Relaxed structures: P-3m1 Ti2O(0001) on P63/mmc Ti(0001)

1 cell of Ti2O(0001) on 1 of Ti(0001), with [1-210] along [11-20]; the film is strained by −0.6% and −0.6% in the plane and +0.5% along its normal. The learned potential PET-MAD placed the film on the substrate, for up to three pairs of terminations. DFT then relaxed up to 6 Å on each side of the interface, with the rest of the substrate held and the rest of the film rigid, and the same atoms of each slab alone.

The interface (3 O and 11 Ti atoms), relaxed in r2SCAN+rVV10:
14
Lattice="2.93 0 0 -1.465 2.5375 0 0 0 38.4" pbc="T T F"
Ti 1.456 0.847 7.414
Ti 0 1.69 9.585
Ti 1.465 0.846 11.944
Ti -0.012 1.696 14.265
Ti 1.467 0.84 16.524
O 1.463 2.533 17.845
Ti -0.007 1.69 19.146
Ti 1.472 0.834 21.359
O 1.468 2.528 22.655
Ti 0 1.684 23.952
Ti 1.463 0.836 26.18
O 1.461 2.53 27.49
Ti -0.003 1.684 28.768
Ti 1.462 0.84 31

The strained slab of P-3m1 Ti2O(0001) alone (3 O and 6 Ti atoms), relaxed in r2SCAN+rVV10:
9
Lattice="2.93 0 0 -1.465 2.5375 0 0 0 25.92" pbc="T T F"
O -1.452 2.518 6.553
Ti 0.01 1.674 7.42
Ti 1.469 0.83 9.806
O 1.469 2.521 11.084
Ti 0.004 1.675 12.347
Ti 1.467 0.827 14.574
O 1.464 2.52 15.885
Ti 0.001 1.675 17.163
Ti 1.466 0.831 19.395

The interface (3 O and 11 Ti atoms), relaxed in r2SCAN+rVV10:
14
Lattice="2.93 0 0 -1.465 2.5375 0 0 0 38.4" pbc="T T F"
Ti 1.456 0.847 7.005
Ti 0 1.69 9.176
Ti 1.465 0.846 11.535
Ti -0.01 1.694 13.817
Ti 1.448 0.849 16.133
Ti -0.026 1.697 18.478
Ti 1.438 0.851 20.737
O 2.901 0.005 22.057
Ti -0.032 1.698 23.359
Ti 1.438 0.849 25.582
O 2.903 0.003 26.888
Ti -0.026 1.695 28.161
Ti 1.435 0.849 30.511
O 2.9 0.003 31.406

The strained slab of P-3m1 Ti2O(0001) alone (3 O and 6 Ti atoms), relaxed in r2SCAN+rVV10:
9
Lattice="2.93 0 0 -1.465 2.5375 0 0 0 25.92" pbc="T T F"
Ti -0.023 1.686 6.539
Ti 1.429 0.847 8.725
O 2.893 0.001 10.046
Ti -0.039 1.694 11.347
Ti 1.432 0.843 13.573
O 1.432 2.534 14.88
Ti -0.032 1.688 16.153
Ti 1.429 0.843 18.503
O 1.429 2.534 19.397
